Relaxed structures: Pnma LaFeO3(100) on R3m BaTiO3(11-20)

1 cell of LaFeO3(100) on 2 of BaTiO3(11-20), with [001] along [1-102]; the film is strained by +2.5% and +2.2% in the plane and −1.8% along its normal. The learned potential PET-MAD placed the film on the substrate, for up to three pairs of terminations. DFT then relaxed up to 6 Å on each side of the interface, with the rest of the substrate held and the rest of the film rigid, and the same atoms of each slab alone.

The strained slab of Pnma LaFeO3(100) alone (14 Fe, 14 La and 42 O atoms), relaxed in r2SCAN+rVV10:
70
Lattice="0.0153 5.6645 0 -8.0031 0 0 0 0 32" pbc="T T F"
O -5.915 1.711 6.914
O -2.139 1.708 6.916
La -0.021 2.58 7.753
O -4.018 5.201 7.792
Fe -5.927 0.104 7.898
Fe -2.133 0.103 7.899
La -4.025 2.758 7.932
O -0.029 0.219 8
O -6.273 3.975 8.887
O -1.765 3.977 8.888
O -5.715 1.126 9.497
O -2.345 1.125 9.498
La -0.017 5.528 10.393
O -0.025 2.366 10.537
Fe -6.014 2.788 10.535
Fe -2.031 2.784 10.533
O -4.017 3.182 10.508
La -4.02 5.598 10.73
O -1.706 4.346 11.727
O -6.338 4.357 11.715
O -2.309 1.526 12.111
O -5.721 1.558 12.103
La -0.026 2.799 13.152
O -4.05 5.21 13.208
Fe -6.014 5.603 13.281
Fe -2.014 5.604 13.281
O -7.998 0.328 13.352
La -4.016 2.746 13.41
O -1.733 4.013 14.447
O -6.32 3.982 14.455
O -2.33 1.149 14.827
O -5.742 1.183 14.834
O -3.989 3.16 15.93
La -0.006 5.575 15.876
Fe -6.023 2.771 16.003
Fe -2.021 2.771 16.002
O -0.055 2.378 16.071
La -4.02 5.633 16.132
O -6.304 4.356 17.172
O -1.71 4.391 17.18
O -5.721 1.558 17.548
O -2.309 1.526 17.556
La -0.026 2.799 18.597
O -4.05 5.21 18.652
Fe -6.014 5.603 18.726
Fe -2.014 5.604 18.726
O -7.998 0.328 18.796
La -4.016 2.746 18.854
O -6.32 3.982 19.899
O -1.733 4.013 19.892
O -5.724 1.19 20.265
O -2.318 1.194 20.258
La -0.008 5.603 21.269
Fe -6.045 2.754 21.447
O -0.031 2.368 21.468
Fe -2.001 2.762 21.45
O -4.011 3.121 21.467
La -4.029 0.019 21.587
O -6.321 4.384 22.468
O -1.708 4.389 22.47
O -5.773 1.531 23.092
O -2.28 1.519 23.112
O -4.034 5.33 23.967
Fe -6.115 5.452 24.034
Fe -1.901 5.461 24.035
O -0.019 0.373 24.136
La -0.016 2.845 24.068
La -4.024 3.004 24.25
O -6.13 3.878 25.081
O -1.911 3.898 25.079

The interface (14 Ba, 14 Fe, 14 La, 84 O and 14 Ti atoms), relaxed in r2SCAN+rVV10:
140
Lattice="0.0153 5.6645 0 -8.0031 0 0 0 0 51.2" pbc="T T F"
O -6.028 4.232 6.533
O -2.026 4.232 6.533
Ba -4.006 5.642 7.565
Ba -0.004 5.642 7.565
O -4.043 2.667 7.708
O -0.041 2.667 7.708
Ti -5.999 3.031 7.788
Ti -1.997 3.031 7.788
O -6.046 1.244 9.049
O -2.044 1.244 9.049
O -6.033 4.158 9.199
O -2.031 4.158 9.199
Ti -5.945 0.079 10.507
Ti -1.943 0.079 10.507
O -4.062 5.612 10.51
O -0.061 5.612 10.51
Ba -3.997 2.823 10.563
Ba 0.005 2.823 10.563
O -6.042 1.338 11.928
O -2.04 1.338 11.928
O -6.034 4.17 11.963
O -2.033 4.17 11.963
O -4.062 2.771 13.359
O -0.06 2.771 13.359
Ti -5.956 2.886 13.359
Ti -1.955 2.886 13.359
Ba -3.989 5.661 13.359
Ba 0.013 5.661 13.359
O -6.042 1.338 14.79
O -2.04 1.338 14.79
O -6.034 4.17 14.755
O -2.033 4.17 14.755
Ti -5.964 0.054 16.186
Ti -1.962 0.054 16.186
Ba -3.997 2.829 16.186
Ba 0.005 2.829 16.186
O -4.054 5.604 16.186
O -0.053 5.604 16.186
O -6.042 1.338 17.581
O -2.04 1.338 17.581
O -6.034 4.17 17.617
O -2.033 4.17 17.617
O -4.062 2.771 19.012
O -0.06 2.771 19.012
Ti -5.956 2.886 19.012
Ti -1.955 2.886 19.012
Ba -3.989 5.661 19.012
Ba 0.013 5.661 19.012
O -6.047 1.334 20.447
O -2.039 1.333 20.446
O -6.033 4.17 20.4
O -2.035 4.17 20.4
Ti -5.951 0.034 21.838
Ti -1.948 0.032 21.839
Ba -3.995 2.816 21.831
Ba 0.007 2.819 21.827
O -4.063 5.618 21.839
O -0.062 5.598 21.84
O -6.059 1.328 23.243
O -2.022 1.337 23.242
O -6.014 4.164 23.232
O -2.053 4.172 23.233
O -4.056 2.699 24.723
Ti -5.978 2.853 24.654
Ti -1.956 2.851 24.651
O -0.048 2.868 24.699
Ba -3.995 5.645 24.652
Ba 0.006 5.65 24.662
O -5.931 4.179 25.984
O -2.141 4.161 25.99
O -6.184 1.504 26.122
O -1.902 1.487 26.112
La -4.002 2.759 27.353
La -0.005 2.797 27.441
Fe -6.039 5.617 27.427
Fe -1.987 5.617 27.427
O -4.037 0.313 27.514
O -0.019 5.226 27.516
O -5.683 4.054 28.621
O -2.358 4.07 28.629
O -6.358 1.254 28.887
O -1.706 1.269 28.875
O -0.016 3.226 30.041
La -4.022 5.581 30.009
O -4.025 2.353 30.148
Fe -6.034 2.798 30.112
Fe -2.006 2.806 30.115
La -0.022 5.653 30.198
O -5.703 4.367 31.305
O -2.343 4.379 31.294
O -1.719 1.567 31.645
O -6.31 1.535 31.654
La -4.027 2.808 32.695
O -0.048 5.22 32.75
Fe -6.015 5.614 32.824
Fe -2.012 5.612 32.823
O -3.996 0.337 32.894
La -0.015 2.755 32.952
O -5.734 4.022 33.99
O -2.318 3.991 33.997
O -6.331 1.159 34.369
O -1.74 1.192 34.376
La -4.008 5.584 35.418
Fe -6.022 2.78 35.545
Fe -2.021 2.78 35.545
O -7.99 3.169 35.473
O -4.057 2.388 35.614
La -0.018 5.642 35.674
O -5.711 4.4 36.723
O -2.302 4.365 36.714
O -6.31 1.535 37.098
O -1.719 1.567 37.09
La -4.027 2.808 38.139
O -0.048 5.22 38.195
O -3.996 0.337 38.339
Fe -6.015 5.614 38.269
Fe -2.012 5.612 38.268
La -0.015 2.755 38.397
O -5.734 4.022 39.435
O -2.318 3.991 39.442
O -1.686 1.234 39.686
O -6.394 1.187 39.836
Fe -6.018 2.82 40.903
La -3.888 5.544 40.919
O -4.151 2.292 41.013
Fe -2.079 2.717 40.95
O -7.981 3.119 41.052
La -0.029 5.66 41.152
O -5.753 4.397 42.053
O -1.821 1.251 42.164
O -2.418 4.031 42.253
O -6.342 1.41 42.95
La -4.092 2.822 43.609
O -3.945 0.199 43.711
Fe -5.819 5.441 43.682
Fe -2.079 0.441 43.84
La -0.122 2.978 43.751
O -0.434 5.256 43.813
O -2.062 2.094 44.733
O -5.963 3.922 44.675

The strained slab of Pnma LaFeO3(100) alone (14 Fe, 14 La and 42 O atoms), relaxed in r2SCAN+rVV10:
70
Lattice="0.0153 5.6645 0 -8.0031 0 0 0 0 32" pbc="T T F"
O -6.139 1.701 6.863
O -1.916 1.702 6.862
La -4.022 2.569 7.701
Fe -6.131 0.094 7.849
Fe -1.93 0.093 7.849
O -0.014 5.192 7.75
O -4.03 0.204 7.949
La -0.025 2.748 7.875
O -5.764 3.969 8.833
O -2.272 3.965 8.829
O -6.339 1.116 9.446
O -1.721 1.117 9.444
La -4.02 5.531 10.349
O -4.026 2.364 10.485
Fe -6.032 2.785 10.473
Fe -2.013 2.788 10.477
O -0.016 3.176 10.45
La -0.018 5.595 10.674
O -5.708 4.343 11.673
O -2.337 4.354 11.659
O -1.719 1.555 12.046
O -6.31 1.522 12.055
La -4.027 2.795 13.095
O -0.048 5.207 13.151
Fe -6.015 5.601 13.225
Fe -2.012 5.599 13.224
O -3.996 0.325 13.295
La -0.015 2.742 13.353
O -5.734 4.01 14.391
O -2.318 3.978 14.398
O -6.331 1.146 14.77
O -1.74 1.179 14.777
La -4.008 5.572 15.819
Fe -6.022 2.768 15.945
Fe -2.021 2.768 15.946
O -7.99 3.157 15.874
O -4.057 2.375 16.015
La -0.018 5.63 16.075
O -5.711 4.387 17.124
O -2.302 4.353 17.115
O -6.31 1.522 17.499
O -1.719 1.555 17.491
La -4.027 2.795 18.54
O -0.048 5.207 18.596
O -3.996 0.325 18.74
Fe -6.015 5.601 18.669
Fe -2.012 5.599 18.669
La -0.015 2.742 18.798
O -5.734 4.01 19.835
O -2.318 3.978 19.843
O -1.686 1.221 20.087
O -6.394 1.175 20.236
Fe -6.018 2.807 21.304
La -3.888 5.531 21.32
O -4.151 2.28 21.414
Fe -2.079 2.704 21.351
O -7.981 3.106 21.453
La -0.029 5.647 21.553
O -5.753 4.384 22.453
O -1.821 1.238 22.565
O -2.418 4.018 22.654
O -6.342 1.398 23.351
La -4.092 2.809 24.01
O -3.945 0.186 24.112
Fe -5.819 5.428 24.083
Fe -2.079 0.429 24.241
La -0.122 2.965 24.152
O -0.434 5.244 24.213
O -2.062 2.082 25.134
O -5.963 3.909 25.076
